Relaxed structures: P4/nmm BiOF(001) on Pa-3 PtP2(100)

5 cells of BiOF(001) on 2 of PtP2(100), with [2-10] along [011]; the film is strained by −3.1% and −3.1% in the plane and +3.6% along its normal. The learned potential PET-MAD placed the film on the substrate, for up to three pairs of terminations. DFT then relaxed up to 6 Å on each side of the interface, with the rest of the substrate held and the rest of the film rigid, and the same atoms of each slab alone.

The interface (30 Bi, 30 F, 30 O, 64 P and 32 Pt atoms), relaxed in r2SCAN+rVV10:
186
Lattice="5.7128 5.7128 0 -5.7128 5.7128 0 0 0 53.76" pbc="T T F"
P -0.693 0.727 6.648
P -0.693 6.44 6.648
P -2.164 3.588 6.653
P 3.548 3.588 6.653
Pt -0.045 2.86 7.328
Pt -2.813 5.716 7.331
Pt 2.9 5.716 7.331
Pt -0.045 8.573 7.328
P 2.221 2.241 7.751
P -5.08 5.098 7.753
P 0.633 5.098 7.753
P 2.221 7.954 7.751
P -0.634 2.217 9.474
P -2.221 5.073 9.476
P 3.492 5.073 9.476
P -0.634 7.93 9.474
Pt 2.852 2.851 10.086
Pt -5.708 5.709 10.087
Pt 0.004 5.709 10.087
Pt 2.852 8.563 10.086
P 0.638 3.492 10.693
P -3.494 6.349 10.694
P 2.219 6.349 10.694
P 0.638 9.205 10.693
P -0.628 0.628 12.299
P -2.229 3.484 12.299
P 3.484 3.484 12.299
P -0.628 6.341 12.299
Pt 0 2.856 12.927
Pt -2.856 5.713 12.927
Pt 2.856 5.713 12.927
Pt 0 8.569 12.927
P 2.228 2.229 13.554
P -5.085 5.085 13.554
P 0.628 5.085 13.554
P 2.228 7.941 13.554
P -0.628 2.228 15.155
P -2.229 5.085 15.155
P 3.484 5.085 15.155
P -0.628 7.941 15.155
Pt 0 0 15.783
Pt -2.856 2.856 15.783
Pt 2.856 2.856 15.783
Pt 0 5.713 15.783
P 0.628 3.484 16.411
P -3.484 6.341 16.411
P 2.228 6.341 16.411
P 0.628 9.197 16.411
P -0.628 0.628 18.011
P -2.229 3.484 18.011
P 3.484 3.484 18.011
P -0.628 6.341 18.011
Pt 0 2.856 18.639
Pt -2.856 5.713 18.639
Pt 2.856 5.713 18.639
Pt 0 8.569 18.639
P 2.228 2.229 19.267
P -5.085 5.085 19.267
P 0.628 5.085 19.267
P 2.228 7.941 19.267
P -0.628 2.228 20.868
P -2.229 5.085 20.868
P 3.484 5.085 20.868
P -0.628 7.941 20.868
Pt 0 0 21.496
Pt -2.856 2.856 21.496
Pt 2.856 2.856 21.496
Pt 0 5.713 21.496
P 0.628 3.484 22.124
P -3.484 6.341 22.124
P 2.228 6.341 22.124
P 0.628 9.197 22.124
P -2.228 3.491 23.727
P 3.485 3.494 23.732
P 5.078 6.34 23.727
P -0.635 6.357 23.729
Pt -0.014 2.852 24.344
Pt -2.846 5.71 24.329
Pt 2.863 5.71 24.371
Pt -0.001 8.582 24.364
P -5.062 5.088 24.95
P 0.629 5.074 24.962
P -3.496 7.928 24.959
P 2.225 7.924 24.961
P -0.637 2.293 26.629
P -2.24 5.147 26.618
P -0.694 7.983 26.647
P 3.472 5.154 26.703
Pt 0.012 0.088 27.12
Pt -2.891 2.916 27.096
Pt 2.797 2.914 27.092
Pt 0.012 5.769 27.073
P 0.664 9.384 27.632
P 0.654 3.635 27.768
P -3.535 6.482 27.785
P 2.142 6.505 27.783
F 0.318 9.091 29.301
F -1.958 2.586 30.109
F -0.935 5.847 30.103
F 2.394 4.696 30.225
F 1.175 1.539 30.281
Bi 0.18 3.631 30.836
Bi -3.157 4.784 30.907
Bi 4.74 6.016 30.91
Bi 1.312 6.959 30.921
Bi -2.201 8.214 30.922
O 4.189 4.221 32.186
O -4.963 5.339 32.16
O -2.691 6.494 32.215
O 3.035 6.496 32.228
O -0.427 7.645 32.199
O 1.877 8.769 32.173
O -0.43 1.918 32.293
O 1.904 3.058 32.304
O -1.562 4.23 32.288
O 0.748 5.363 32.314
Bi 0.175 9.349 33.528
Bi 1.285 1.332 33.572
Bi -2.141 2.52 33.578
Bi 2.479 4.762 33.583
Bi -0.96 5.946 33.584
F 0.173 3.618 34.444
F -3.292 4.766 34.418
F 4.772 5.901 34.421
F 1.287 7.095 34.425
F -2.093 8.227 34.428
F 1.317 1.349 36.407
F -2.11 2.491 36.407
F 2.46 4.776 36.407
F -0.968 5.919 36.407
F 0.175 9.347 36.407
Bi 0.168 3.635 37.27
Bi -3.26 4.778 37.27
Bi 4.738 5.92 37.27
Bi 1.31 7.063 37.27
Bi -2.118 8.205 37.27
O -0.401 1.92 38.611
O 1.884 3.064 38.613
O -1.543 4.207 38.613
O 4.17 4.206 38.611
O -4.971 5.349 38.613
O 0.742 5.348 38.611
O -2.686 6.491 38.611
O 3.027 6.492 38.613
O -0.401 7.634 38.613
O 1.885 8.776 38.611
Bi 1.314 1.35 39.955
Bi -2.113 2.492 39.955
Bi 2.457 4.778 39.955
Bi -0.971 5.92 39.955
Bi 0.172 9.348 39.955
F 0.17 3.637 40.815
F -3.258 4.78 40.815
F 4.74 5.923 40.815
F 1.312 7.065 40.815
F -2.115 8.208 40.815
F 1.306 1.347 42.811
F -2.122 2.49 42.811
F 2.448 4.775 42.811
F -0.979 5.918 42.811
F 0.163 9.345 42.811
Bi 0.151 3.641 43.687
Bi -3.277 4.783 43.687
Bi 4.721 5.926 43.687
Bi 1.293 7.068 43.687
Bi -2.134 8.211 43.687
O -0.416 1.925 45.019
O 1.87 3.067 45.019
O -1.557 4.21 45.019
O 4.154 4.211 45.019
O -4.985 5.353 45.019
O 0.726 5.353 45.019
O -2.702 6.496 45.019
O 3.013 6.495 45.019
O -0.415 7.638 45.019
O 1.869 8.781 45.019
Bi 1.289 1.349 46.359
Bi -2.139 2.492 46.359
Bi 2.432 4.777 46.359
Bi -0.996 5.919 46.359
Bi 0.146 9.347 46.359
F 0.175 3.644 47.168
F -3.252 4.786 47.168
F 4.745 5.929 47.168
F 1.318 7.071 47.168
F -2.11 8.214 47.168

The strained slab of P4/nmm BiOF(001) alone (30 Bi, 30 F and 30 O atoms), relaxed in r2SCAN+rVV10:
90
Lattice="5.7128 5.7128 0 -5.7128 5.7128 0 0 0 30.24" pbc="T T F"
F 1.327 1.328 6.599
F -2.1 2.471 6.601
F 2.468 4.753 6.599
F -0.957 5.897 6.599
F 0.184 9.326 6.599
Bi 0.176 3.61 7.395
Bi -3.251 4.752 7.394
Bi 4.747 5.896 7.393
Bi 1.32 7.039 7.394
Bi -2.108 8.18 7.394
O -0.392 1.896 8.726
O 1.893 3.038 8.727
O -1.536 4.183 8.727
O 4.179 4.182 8.727
O -4.963 5.324 8.726
O 0.75 5.325 8.726
O -2.678 6.466 8.727
O 3.036 6.466 8.727
O -0.392 7.61 8.727
O 1.893 8.753 8.727
Bi 1.319 1.324 10.06
Bi -2.107 2.467 10.06
Bi 2.463 4.753 10.059
Bi -0.965 5.896 10.06
Bi 0.178 9.323 10.06
F 0.184 3.611 10.918
F -3.244 4.753 10.914
F 4.751 5.893 10.915
F 1.324 7.038 10.915
F -2.104 8.181 10.919
F -2.092 2.467 12.913
F 2.478 4.753 12.913
F -0.95 5.895 12.913
F -4.378 7.038 12.913
F 0.193 9.323 12.913
Bi 0.186 3.611 13.775
Bi -3.242 4.754 13.775
Bi 4.756 5.897 13.775
Bi 1.328 7.039 13.775
Bi -2.1 8.182 13.775
O -0.383 1.897 15.117
O 1.902 3.04 15.118
O -1.525 4.183 15.118
O -4.953 5.325 15.118
O 0.76 5.324 15.117
O -2.668 6.467 15.117
O 3.045 6.468 15.118
O -0.383 7.611 15.118
O 1.903 8.752 15.117
O -1.525 9.895 15.117
Bi -2.095 2.469 16.46
Bi 2.475 4.754 16.46
Bi -0.953 5.896 16.46
Bi -4.38 7.039 16.46
Bi 0.19 9.324 16.46
F 0.188 3.614 17.32
F -3.24 4.756 17.32
F 4.758 5.899 17.32
F 1.33 7.041 17.32
F -2.097 8.184 17.32
F 1.324 1.324 19.316
F -2.104 2.466 19.316
F 2.466 4.751 19.316
F -0.961 5.894 19.316
F 0.181 9.322 19.316
Bi 0.169 3.617 20.192
Bi -3.259 4.76 20.192
Bi 4.739 5.902 20.192
Bi 1.311 7.045 20.192
Bi -2.116 8.187 20.192
O -0.398 1.902 21.525
O 1.888 3.044 21.525
O -1.539 4.186 21.525
O 4.172 4.187 21.525
O -4.967 5.329 21.525
O 0.744 5.329 21.525
O -2.684 6.472 21.525
O 3.031 6.471 21.525
O -0.397 7.614 21.525
O 1.887 8.757 21.525
Bi 1.307 1.325 22.864
Bi -2.121 2.468 22.864
Bi 2.45 4.753 22.864
Bi -0.978 5.896 22.864
Bi 0.164 9.323 22.864
F 0.193 3.62 23.674
F -3.234 4.763 23.674
F 4.763 5.905 23.674
F 1.336 7.048 23.674
F -2.092 8.19 23.674
